Relaxed structures from a DFT study of these cases:
- an O vacancy near the interface of amorphous Al2O3 on amorphous In3GaZn2O8
- an O vacancy with added N near the interface of amorphous Al2O3 on amorphous In3GaZn2O8

They can include metastable forms and reference structures, such as a clean host or a free molecule. Learned potentials proposed many of the starting structures, and made any amorphous part.

A periodic cell (Al52Ga10In30NO157Zn20, charge +4, net moment 1 μB), relaxed in r2SCAN:
270
Lattice="11 0 0 0 11 0 0 0 26.1985" pbc="T T T"
Ga 5.064 4.828 0.072
O 7.727 9.675 0.16
O 0.339 10.085 0.154
In 8.107 3.625 0.467
In 2.333 3.644 0.672
Zn 3.637 0.311 0.759
O 5.858 3.152 0.924
In 9.5 9.136 1.043
Zn 7.559 0.448 1.138
N 5.956 7.457 1.107
O 3.682 5.29 1.216
In 3.269 7.486 1.165
O 1.201 7.805 1.171
In 10.907 6.094 1.376
O 6.255 6.337 1.536
Zn 10.864 2.291 1.625
O 9.029 5.083 1.566
O 8.961 2.138 1.693
O 3.273 9.686 1.766
O 3.3 2.037 1.916
Zn 1.333 9.811 1.943
O 0.904 3.816 2.245
O 6.001 0.142 2.383
O 9.557 7.562 2.365
O 0.813 0.762 2.564
O 8.881 10.524 2.579
In 5.405 2.119 2.685
O 3.907 7.268 3.107
Zn 4.239 5.306 3.283
Zn 8.651 5.843 3.299
Ga 2.321 1.516 3.448
Ga 10.318 0.032 3.617
Zn 8.908 2.703 3.572
O 0.607 6.462 3.586
In 4.263 9.428 3.612
O 0.323 9.456 3.683
O 5.27 3.846 3.783
O 7.199 1.955 4.001
Ga 10.343 7.805 4.072
In 7.233 10.711 4.201
O 3.543 0.362 4.268
In 0.77 4.416 4.251
O 9.573 4.354 4.352
Zn 2.363 7.022 4.371
O 6.106 8.934 4.354
O 10.082 1.478 4.665
O 2.822 5.164 4.667
O 8.63 7.176 4.798
O 1.779 2.564 4.856
O 2.911 8.687 5.219
In 6.29 3.136 5.503
In 6.628 7.26 5.458
Zn 1.222 9.55 5.468
O 8.892 10.149 5.559
O 7.044 5.158 5.919
O 10.943 8.048 5.879
O 6.306 0.448 5.992
Zn 4.335 0.658 6.023
Zn 1.021 1.658 6.419
O 4.466 2.604 6.448
In 2.833 4.072 6.439
In 9.341 4.446 6.441
O 0.731 4.858 6.39
O 4.878 6.757 6.416
In 9.151 1.029 6.518
O 7.927 2.822 6.808
In 9.124 8.4 6.88
O 0.837 10.751 6.899
Zn 0.52 6.587 7.108
O 10.439 2.578 7.22
In 3.789 8.305 7.155
Zn 5.747 5.298 7.406
O 7.122 8.42 7.532
O 9.541 6.211 7.615
O 4.25 10.343 7.586
O 2.082 2.575 7.798
O 1.779 7.875 7.901
In 6.453 10.672 7.905
O 4.049 4.641 8.214
Ga 0.903 9.577 8.308
O 8.387 0.462 8.383
In 3.999 2.451 8.652
O 10.161 9.036 8.743
O 5.896 1.591 8.933
In 7.669 2.71 8.912
O 6.772 4.781 9.017
In 0.347 2.942 9.108
Zn 8.66 5.499 9.24
O 4.37 8.015 9.224
In 6.542 7.949 9.596
O 9.382 3.732 9.73
Zn 2.24 7.519 9.84
O 10.927 1.047 9.939
O 1.873 9.613 9.881
In 4.061 10.084 9.858
O 6.257 9.986 9.951
O 3.358 1.023 10.069
In 4.769 5.152 10.161
In 9.165 0.048 10.267
O 8.463 7.15 10.284
Ga 10.123 7.995 10.327
O 1.794 3.705 10.381
O 0.492 6.852 10.585
Zn 1.551 0.397 10.656
O 4.615 3.196 10.753
O 7.875 1.632 10.912
Zn 5.857 1.628 10.957
O 3.163 6.316 11.062
O 5.983 6.55 11.146
O 9.837 9.471 11.478
Ga 2.956 2.735 11.56
In 1.371 5.283 11.823
In 9.079 2.967 11.952
O 3.822 9.593 12.037
Zn 7.821 6.416 12.076
O 2.031 1.294 12.286
In 4.46 7.472 12.29
O 10.785 3.945 12.396
O 7.86 4.577 12.566
O 5.281 1.183 12.734
O 2.891 4.09 12.821
O 6.166 8.608 12.813
Zn 5.429 10.332 12.994
O 9.962 1.313 13.2
Ga 9.901 8.976 13.275
O 8.638 7.602 13.393
Ga 0.77 1.419 13.575
In 2.421 9.466 13.634
O 0.599 8.374 13.672
O 0.866 5.66 13.957
O 3.356 7.541 13.979
Al 10.918 4.22 14.121
Ga 5.881 2.088 14.211
O 5.654 3.918 14.234
Al 7.496 4.263 14.269
O 7.708 2.436 14.354
Zn 3.8 4.469 14.382
O 1.284 10.948 14.554
O 0.895 2.872 14.681
In 7.174 8.48 14.653
O 6.37 10.466 14.684
O 9.365 9.902 14.802
Al 0.724 7.086 14.898
O 9.393 4.509 14.965
In 9.108 1.069 15.173
O 7.26 5.747 15.34
O 3.064 9.406 15.686
O 10.166 7.26 15.789
Al 3.612 7.646 15.844
O 5.233 1.59 15.914
O 4.023 5.789 15.882
Al 8.961 5.954 15.946
O 5.598 7.704 15.943
O 2.989 3.54 16.23
O 1.884 6.892 16.181
Al 6.113 0.086 16.316
Al 9.759 8.961 16.308
Al 1.814 10.538 16.254
Al 1.199 2.645 16.442
Al 5.74 5.874 16.387
O 10.36 2.064 16.626
O 8.07 8.484 16.646
Al 2.338 5.203 16.675
O 7.808 0.41 16.76
O 2.041 1.162 16.852
Al 4.514 2.893 16.939
O 0.279 9.724 16.906
O 0.622 4.309 16.997
O 5.72 4.197 17.196
Al 9.77 3.567 17.392
O 5.474 9.859 17.402
O 8.887 5.16 17.518
Al 6.513 8.285 17.495
O 8.027 2.895 17.796
O 3.822 7.757 17.846
O 6.609 6.423 17.954
Al 7.25 4.466 18.091
O 2.575 10.273 18.186
Al 7.919 1.243 18.32
Al 4.057 9.406 18.339
O 4.182 2.057 18.436
O 2.529 5.302 18.428
Al 0.812 9.62 18.642
Al 2.523 1.152 18.682
O 1.411 2.58 18.812
Al 2.678 6.964 18.934
O 6.455 0.653 19.134
Al 1.107 4.368 19.091
O 1.3 8.006 19.137
O 10.182 3.491 19.178
O 6.809 8.575 19.241
O 10.124 9.095 19.238
O 9.326 0.896 19.341
O 0.782 0.197 19.547
O 0.037 5.75 19.457
Al 10.88 1.858 19.555
Al 7.199 6.844 19.673
Al 5.053 1.603 19.945
O 7.474 4.751 19.851
Al 9.418 5.04 19.941
Al 10.646 7.447 19.891
O 8.908 6.813 20.027
O 4.519 9.381 20.139
Al 6.371 10.057 20.228
Al 9.477 10.364 20.235
O 3.31 0.919 20.388
O 3.37 6.826 20.547
O 5.891 6.428 20.829
O 1.854 4.31 20.918
O 5.851 2.882 20.991
O 7.954 10.246 21.032
O 5.544 0.403 21.344
O 0.454 1.88 21.286
Al 6.139 4.682 21.264
Al 4.801 7.801 21.271
Al 0.99 0.157 21.417
Al 3.802 10.543 21.433
O 9.82 4.625 21.619
O 0.135 7.424 21.614
O 2.128 9.773 21.564
Al 2.916 5.537 21.655
O 10.431 10.396 21.702
O 6.143 8.786 22.013
Al 1.372 3.084 22.097
Al 6.492 1.679 22.296
O 4.371 4.715 22.309
Al 1.694 8.119 22.399
Al 0.072 5.738 22.494
Al 7.551 9.602 22.61
O 8.127 2.345 22.716
O 3.667 8.045 22.691
O 7.168 4.968 22.76
O 1.824 6.274 22.833
O 2.774 2.404 23.027
Al 8.783 4.144 22.975
O 0.603 4.017 23.342
O 3.965 10.828 23.256
O 1.037 0.38 23.43
O 8.978 8.947 23.446
Al 10.463 10.042 23.405
O 6.975 0.073 23.521
Al 4.139 3.418 23.481
O 5.543 2.367 23.674
O 9.744 5.875 23.734
Al 2.676 0.818 23.869
O 0.712 8.786 23.854
Al 6.603 5.827 24.195
Al 8.575 1.578 24.277
Al 9.253 7.418 24.337
Al 4.114 7.805 24.341
Al 5.391 10.686 24.3
O 9.85 0.383 24.535
O 9.281 3.4 24.652
O 4.978 6.306 24.759
O 7.539 7.198 24.82
O 5.358 9.009 24.885
Al 0 3.85 24.953
Al 0.54 0.632 25.318
O 3.996 3.543 25.289
O 6.705 4.552 25.376
O 2.758 8.029 25.405
Al 5.741 2.287 25.5
O 2.344 0.676 25.559
Al 0.953 8.409 25.608
O 5.076 0.669 25.716
O 7.483 1.741 25.663
O 10.224 7.703 25.776
Al 6.711 8.411 25.816
O 0.449 2.355 25.892
O 0.82 4.99 26.009

A periodic cell (Al52Ga10In30NO157Zn20, charge +2, net moment 1 μB), relaxed in r2SCAN:
270
Lattice="11 0 0 0 11 0 0 0 26.1985" pbc="T T T"
O 0.357 10.082 0.148
O 7.721 9.648 0.152
Ga 5.138 4.864 0.257
In 8.133 3.634 0.454
In 2.351 3.634 0.665
Zn 3.674 0.322 0.762
N 5.635 7.419 0.887
O 5.919 3.171 0.992
In 9.505 9.143 1.015
Zn 7.523 0.432 1.102
In 3.414 7.502 1.125
O 1.288 7.792 1.155
O 3.606 5.237 1.276
O 6.15 6.223 1.257
In 10.966 6.112 1.367
O 9.09 5.081 1.53
Zn 10.868 2.303 1.61
O 8.972 2.144 1.697
O 3.29 9.717 1.78
O 3.313 2.029 1.929
Zn 1.356 9.762 1.937
O 0.913 3.803 2.248
O 9.582 7.573 2.336
O 6.01 0.146 2.384
O 0.82 0.759 2.542
O 8.876 10.519 2.566
In 5.405 2.117 2.707
Zn 8.651 5.845 3.234
O 3.872 7.267 3.168
Zn 4.204 5.3 3.279
Ga 2.321 1.508 3.446
Ga 10.33 0.047 3.561
Zn 8.901 2.691 3.573
O 0.578 6.459 3.594
In 4.228 9.395 3.638
O 0.311 9.455 3.679
O 5.206 3.822 3.833
O 7.193 1.956 4.016
Ga 10.313 7.807 4.065
In 0.75 4.407 4.247
In 7.224 10.709 4.202
O 3.521 0.343 4.284
O 9.555 4.348 4.339
Zn 2.331 7.019 4.367
O 6.086 8.941 4.372
O 10.064 1.445 4.665
O 2.784 5.157 4.687
O 8.596 7.153 4.745
O 1.758 2.547 4.856
O 2.867 8.685 5.254
In 6.603 7.237 5.427
In 6.268 3.119 5.524
Zn 1.179 9.548 5.473
O 8.837 10.124 5.595
O 7.031 5.146 5.919
O 10.893 8.045 5.88
O 6.287 0.45 5.998
Zn 4.314 0.638 6.032
Zn 1.001 1.653 6.422
In 2.811 4.061 6.439
In 9.311 4.446 6.43
O 0.682 4.847 6.392
O 4.869 6.755 6.42
In 9.143 1.005 6.527
O 4.44 2.585 6.462
O 7.919 2.806 6.806
In 9.083 8.388 6.904
O 0.78 10.747 6.903
Zn 0.489 6.581 7.103
O 10.419 2.564 7.225
In 3.765 8.292 7.168
Zn 5.739 5.303 7.415
O 9.503 6.212 7.615
O 7.089 8.412 7.56
O 4.232 10.332 7.591
O 2.06 2.574 7.802
O 1.742 7.863 7.909
In 6.436 10.662 7.911
O 4.022 4.642 8.196
Ga 0.864 9.566 8.306
O 8.374 0.451 8.398
In 3.987 2.44 8.649
O 10.126 9.026 8.758
O 5.889 1.584 8.928
In 7.662 2.706 8.912
O 6.764 4.75 8.999
In 0.328 2.946 9.112
O 4.344 8.009 9.223
Zn 8.622 5.502 9.252
In 6.513 7.95 9.63
O 9.373 3.741 9.735
O 10.91 1.051 9.944
Zn 2.202 7.543 9.867
O 1.83 9.615 9.871
In 4.032 10.072 9.878
O 3.332 1.011 10.048
O 6.231 9.99 9.961
In 4.691 5.159 10.148
In 9.153 0.053 10.291
O 8.434 7.147 10.307
Ga 10.09 7.991 10.347
O 1.772 3.72 10.384
O 0.46 6.854 10.607
Zn 1.538 0.398 10.655
O 4.584 3.197 10.716
Zn 5.847 1.631 10.95
O 7.876 1.647 10.917
O 3.131 6.341 11.077
O 5.949 6.497 11.108
O 9.813 9.465 11.502
Ga 2.945 2.752 11.561
In 1.366 5.294 11.845
In 9.063 2.994 11.961
O 3.763 9.546 11.999
Zn 7.761 6.475 12.128
O 2.02 1.309 12.275
In 4.479 7.487 12.298
O 10.774 3.962 12.414
O 7.854 4.607 12.592
O 5.285 1.185 12.712
O 6.234 8.531 12.74
O 2.897 4.105 12.813
Zn 5.505 10.307 12.902
O 9.966 1.324 13.198
Ga 9.913 8.947 13.3
O 8.7 7.552 13.471
Ga 0.772 1.42 13.575
In 2.448 9.467 13.63
O 0.622 8.374 13.693
O 0.872 5.658 13.985
O 3.371 7.535 13.993
Al 10.918 4.223 14.139
Ga 5.89 2.047 14.198
O 5.655 3.886 14.257
Al 7.484 4.253 14.284
O 7.718 2.429 14.352
Zn 3.814 4.471 14.369
In 7.147 8.489 14.609
O 1.305 10.956 14.551
O 0.899 2.871 14.685
O 6.382 10.46 14.694
O 9.404 9.914 14.812
Al 0.744 7.089 14.92
O 9.402 4.505 15.002
In 9.117 1.063 15.175
O 7.257 5.728 15.357
O 3.061 9.401 15.701
O 10.201 7.261 15.831
Al 3.624 7.644 15.842
O 5.263 1.581 15.924
O 4.032 5.776 15.886
Al 8.96 5.981 15.945
O 5.601 7.697 15.945
O 3 3.527 16.237
O 1.903 6.888 16.201
Al 6.151 0.073 16.308
Al 9.767 8.962 16.31
Al 1.815 10.538 16.25
Al 1.21 2.642 16.442
Al 5.744 5.872 16.395
O 10.37 2.067 16.632
O 8.079 8.461 16.624
Al 2.359 5.194 16.674
O 7.841 0.405 16.781
O 2.042 1.158 16.862
Al 4.534 2.884 16.933
O 0.285 9.734 16.919
O 0.639 4.308 17
O 5.724 4.197 17.215
Al 9.78 3.582 17.376
O 5.492 9.86 17.402
O 8.897 5.175 17.523
Al 6.527 8.287 17.483
O 8.039 2.904 17.795
O 3.836 7.761 17.85
O 6.616 6.426 17.958
Al 7.263 4.475 18.092
O 2.587 10.28 18.204
Al 7.935 1.253 18.327
Al 4.071 9.413 18.332
O 4.195 2.05 18.433
O 2.543 5.301 18.428
Al 2.537 1.155 18.691
Al 0.826 9.633 18.653
O 1.428 2.585 18.822
Al 2.684 6.967 18.925
O 6.474 0.655 19.14
Al 1.115 4.375 19.087
O 1.311 8.015 19.136
O 10.198 3.501 19.17
O 6.829 8.581 19.232
O 10.14 9.108 19.253
O 9.339 0.913 19.358
O 0.051 5.762 19.449
O 0.788 0.206 19.566
Al 10.896 1.87 19.562
Al 7.214 6.851 19.67
Al 5.071 1.602 19.942
O 7.491 4.763 19.85
Al 9.433 5.052 19.931
Al 10.662 7.456 19.896
O 8.923 6.825 20.023
O 4.527 9.394 20.131
Al 6.387 10.049 20.243
Al 9.496 10.38 20.248
O 3.327 0.932 20.399
O 3.385 6.826 20.534
O 5.903 6.438 20.823
O 1.865 4.321 20.917
O 5.875 2.892 20.967
O 7.974 10.254 21.042
O 5.561 0.411 21.346
O 0.469 1.899 21.294
Al 6.149 4.692 21.264
Al 4.809 7.811 21.253
Al 0.998 0.175 21.45
Al 3.815 10.55 21.445
O 9.835 4.639 21.61
Al 2.932 5.545 21.65
O 0.151 7.437 21.614
O 2.137 9.792 21.568
O 10.438 10.411 21.723
O 6.158 8.81 21.965
Al 1.393 3.1 22.104
Al 6.499 1.703 22.284
O 4.386 4.712 22.286
Al 1.71 8.133 22.402
Al 0.088 5.754 22.492
Al 7.551 9.609 22.619
O 8.141 2.354 22.703
O 3.68 8.082 22.659
O 7.186 4.975 22.75
O 1.845 6.285 22.83
Al 8.799 4.153 22.969
O 2.791 2.451 23.06
O 0.609 4.032 23.337
O 3.991 10.863 23.264
O 1.07 0.413 23.43
Al 10.446 10.016 23.413
O 7.011 0.102 23.522
Al 4.161 3.467 23.521
O 8.964 8.925 23.459
O 5.544 2.376 23.652
O 9.759 5.877 23.73
O 0.718 8.803 23.846
Al 2.708 0.856 23.884
Al 6.587 5.781 24.214
Al 8.562 1.555 24.261
Al 4.149 7.831 24.311
Al 5.421 10.74 24.321
Al 9.241 7.396 24.367
O 9.859 0.372 24.524
O 9.291 3.402 24.641
O 4.972 6.305 24.654
O 5.413 9.042 24.819
Al 0.007 3.846 24.946
O 7.548 7.137 24.867
Al 0.561 0.626 25.307
O 4.058 3.559 25.336
O 6.647 4.41 25.305
O 2.781 8.081 25.352
Al 5.767 2.4 25.493
O 2.364 0.691 25.57
Al 1.003 8.41 25.598
O 5.106 0.743 25.723
O 7.498 1.748 25.664
O 10.263 7.701 25.769
O 0.449 2.346 25.877
Al 6.678 8.366 25.852
O 0.832 4.976 26.001

A periodic cell (Al52Ga10In30NO157Zn20, charge +3), relaxed in r2SCAN:
270
Lattice="11 0 0 0 11 0 0 0 26.1985" pbc="T T T"
O 7.738 9.684 0.172
O 0.361 10.082 0.15
In 8.119 3.63 0.469
In 2.328 3.651 0.691
Zn 3.632 0.301 0.758
O 5.809 3.085 0.838
N 5.745 7.493 0.958
In 9.519 9.133 1.03
In 3.362 7.497 1.138
Zn 7.612 0.453 1.173
O 3.738 5.262 1.228
O 1.253 7.788 1.159
In 10.929 6.101 1.389
Zn 10.86 2.276 1.635
O 9.043 5.077 1.58
O 8.947 2.138 1.7
O 6.317 6.81 1.785
O 3.281 9.698 1.786
O 3.298 2.026 1.928
Zn 1.34 9.763 1.955
O 0.894 3.808 2.25
O 6.026 0.164 2.356
O 9.586 7.569 2.353
O 0.805 0.745 2.565
O 8.895 10.511 2.579
In 5.406 2.127 2.67
O 3.847 7.267 3.147
Zn 4.259 5.33 3.294
Zn 8.654 5.831 3.304
Ga 2.313 1.49 3.456
Ga 10.319 0.012 3.635
Zn 8.899 2.686 3.595
O 0.582 6.44 3.601
O 5.347 3.885 3.726
O 0.329 9.44 3.697
In 4.204 9.389 3.668
O 7.186 1.942 4.01
Ga 10.327 7.797 4.081
In 7.215 10.701 4.204
O 3.527 0.339 4.287
In 0.76 4.393 4.264
O 6.093 8.916 4.315
O 9.567 4.336 4.366
Zn 2.332 6.989 4.392
O 10.072 1.461 4.673
O 2.821 5.126 4.656
O 8.609 7.167 4.771
O 1.762 2.539 4.858
O 2.872 8.658 5.261
In 6.285 3.15 5.498
In 6.62 7.266 5.469
Zn 1.193 9.532 5.503
O 8.883 10.136 5.554
O 7.045 5.158 5.92
O 10.912 8.032 5.891
O 6.295 0.41 5.997
Zn 4.331 0.644 6.04
Zn 1.013 1.654 6.436
O 4.46 2.6 6.422
O 0.731 4.861 6.395
O 4.866 6.748 6.411
In 9.15 1.011 6.537
In 2.823 4.073 6.451
In 9.319 4.439 6.457
O 7.917 2.8 6.802
In 9.108 8.396 6.908
O 0.782 10.748 6.91
Zn 0.499 6.579 7.139
O 10.429 2.58 7.229
In 3.768 8.28 7.188
Zn 5.753 5.306 7.422
O 7.106 8.4 7.536
O 9.526 6.201 7.629
O 4.236 10.325 7.588
O 2.077 2.572 7.804
O 1.747 7.874 7.925
In 6.441 10.66 7.922
O 4.036 4.637 8.193
Ga 0.866 9.585 8.331
O 8.384 0.441 8.397
In 3.999 2.434 8.647
O 10.132 9.021 8.762
O 5.897 1.583 8.922
In 7.665 2.711 8.917
O 6.78 4.753 8.997
In 0.335 2.94 9.125
O 4.367 7.995 9.225
Zn 8.64 5.495 9.272
In 6.524 7.939 9.636
O 9.381 3.731 9.748
O 10.936 1.015 9.9
Zn 2.183 7.543 9.888
O 1.839 9.608 9.89
In 4.043 10.058 9.885
O 3.35 0.999 10.043
O 6.245 9.979 9.957
In 4.674 5.164 10.151
In 9.163 0.062 10.302
O 8.433 7.144 10.313
O 1.763 3.728 10.396
Ga 10.085 7.993 10.358
O 0.446 6.845 10.618
Zn 1.558 0.4 10.662
O 4.582 3.197 10.709
Zn 5.844 1.629 10.949
O 7.878 1.651 10.917
O 3.121 6.344 11.081
O 5.95 6.481 11.113
O 9.811 9.467 11.508
Ga 2.947 2.766 11.567
In 1.351 5.295 11.869
In 9.051 2.989 11.994
O 3.773 9.538 11.999
Zn 7.757 6.476 12.144
O 2.025 1.323 12.273
In 4.485 7.476 12.303
O 10.758 3.964 12.454
O 7.874 4.618 12.64
O 5.291 1.18 12.71
O 6.243 8.522 12.736
O 2.902 4.118 12.814
Zn 5.506 10.299 12.9
O 9.97 1.311 13.193
Ga 9.915 8.945 13.305
O 8.705 7.548 13.482
Ga 0.777 1.423 13.576
In 2.448 9.453 13.621
O 0.62 8.364 13.695
O 0.87 5.65 14.012
O 3.369 7.526 13.989
Ga 5.894 2.032 14.201
Al 10.916 4.216 14.183
O 5.653 3.871 14.274
Al 7.469 4.242 14.316
O 7.726 2.422 14.351
Zn 3.813 4.461 14.376
O 1.305 10.944 14.532
In 7.151 8.491 14.609
O 0.901 2.858 14.702
O 6.375 10.456 14.692
O 9.394 9.908 14.816
Al 0.74 7.09 14.933
O 9.425 4.47 15.118
In 9.129 1.055 15.178
O 7.262 5.712 15.387
O 3.073 9.4 15.692
O 10.203 7.259 15.848
Al 3.625 7.642 15.834
O 5.265 1.578 15.929
O 4.03 5.776 15.882
O 5.604 7.693 15.944
Al 8.953 5.997 15.992
O 2.999 3.528 16.239
O 1.907 6.897 16.208
Al 1.82 10.533 16.227
Al 6.148 0.069 16.305
Al 9.764 8.96 16.316
Al 5.734 5.871 16.405
Al 1.217 2.637 16.464
O 10.376 2.053 16.648
O 8.08 8.438 16.629
Al 2.361 5.198 16.666
O 7.839 0.396 16.776
O 2.063 1.147 16.84
Al 4.531 2.883 16.932
O 0.292 9.73 16.898
O 0.639 4.319 16.99
O 5.709 4.201 17.228
Al 9.768 3.605 17.314
O 5.498 9.859 17.409
Al 6.524 8.281 17.484
O 8.891 5.203 17.581
O 8.03 2.918 17.754
O 3.841 7.753 17.846
O 6.599 6.425 17.973
Al 7.248 4.477 18.1
O 2.588 10.272 18.198
Al 7.928 1.271 18.304
Al 4.069 9.405 18.318
O 4.188 2.057 18.436
O 2.538 5.3 18.422
Al 0.826 9.624 18.625
Al 2.534 1.149 18.663
O 1.422 2.583 18.773
Al 2.679 6.965 18.914
Al 1.094 4.377 19.047
O 6.466 0.682 19.133
O 10.194 3.506 19.131
O 1.307 8.014 19.133
O 6.819 8.583 19.237
O 10.129 9.105 19.221
O 9.324 0.918 19.337
O 0.045 5.767 19.442
O 0.776 0.207 19.516
Al 10.88 1.873 19.507
Al 7.204 6.856 19.677
Al 5.056 1.615 19.945
O 7.47 4.744 19.865
Al 9.423 5.05 19.889
Al 10.648 7.457 19.878
O 8.911 6.822 20.024
O 4.527 9.39 20.125
Al 6.377 10.076 20.204
Al 9.483 10.381 20.213
O 3.297 0.93 20.385
O 3.387 6.826 20.524
O 5.909 6.438 20.849
O 1.848 4.317 20.9
O 5.849 2.886 21.014
O 7.959 10.26 21.012
O 5.539 0.412 21.334
O 0.454 1.891 21.25
Al 6.144 4.689 21.274
Al 4.808 7.812 21.252
Al 0.996 0.172 21.372
Al 3.792 10.544 21.404
O 2.119 9.778 21.539
O 9.821 4.634 21.585
Al 2.917 5.54 21.627
O 0.132 7.439 21.601
O 10.437 10.417 21.68
O 6.146 8.799 22.005
Al 1.367 3.089 22.07
Al 6.497 1.68 22.304
O 4.37 4.718 22.292
Al 1.688 8.123 22.378
Al 0.077 5.748 22.452
Al 7.562 9.612 22.586
O 8.137 2.356 22.714
O 3.662 8.057 22.66
O 7.162 4.957 22.796
O 1.827 6.275 22.81
O 2.775 2.397 22.986
Al 8.801 4.172 22.957
O 3.945 10.829 23.224
O 0.595 4.008 23.327
O 1.033 0.384 23.421
O 8.996 8.978 23.426
Al 10.487 10.067 23.382
O 6.957 0.079 23.492
Al 4.123 3.423 23.463
O 5.55 2.394 23.703
O 9.75 5.889 23.7
Al 2.67 0.827 23.847
O 0.711 8.79 23.839
Al 6.631 5.864 24.213
Al 5.375 10.645 24.236
Al 8.627 1.617 24.267
Al 9.291 7.444 24.305
Al 4.105 7.802 24.306
O 9.864 0.392 24.531
O 9.287 3.424 24.65
O 4.984 6.314 24.731
O 7.572 7.247 24.778
O 5.371 8.989 24.82
Al 0.016 3.853 24.948
O 3.876 3.594 25.237
Al 0.552 0.631 25.321
O 2.764 8.046 25.371
O 2.357 0.698 25.544
Al 5.79 2.155 25.491
O 6.749 4.718 25.516
O 7.527 1.731 25.648
Al 0.979 8.404 25.597
O 5.075 0.587 25.684
O 10.246 7.705 25.762
Al 6.731 8.443 25.77
O 0.436 2.352 25.895
O 0.821 4.991 26.013
Ga 5.01 4.76 26.193
